Relaxed crystal structures

Pr2Rh3Ge (R-3m), relaxed in r2SCAN:
{"group": "R-3m", "cell": {"a": 5.687, "c": 12.066}, "sites": [["Pr", "6c", 0, 0, 0.3712], ["Rh", "9d", 0.5, 0, 0.5], ["Ge", "3a", 0, 0, 0]]}

Ho2RhGe2 (C2/m), relaxed in r2SCAN:
{"group": "C2/m", "cell": {"a": 10.405, "b": 4.264, "c": 10.217, "beta": 117.02}, "sites": [["Ho", "4i", 0.0102, 0, 0.3315], ["Ho", "4i", 0.1885, 0, 0.1169], ["Rh", "4i", 0.272, 0, 0.6586], ["Ge", "4i", 0.3563, 0, 0.4419], ["Ge", "4i", 0.4793, 0, 0.1157]]}

La2Rh3Ge (R-3m), relaxed in r2SCAN:
{"group": "R-3m", "cell": {"a": 5.73, "c": 12.011}, "sites": [["La", "6c", 0, 0, 0.3681], ["Rh", "9d", 0.5, 0, 0.5], ["Ge", "3a", 0, 0, 0]]}
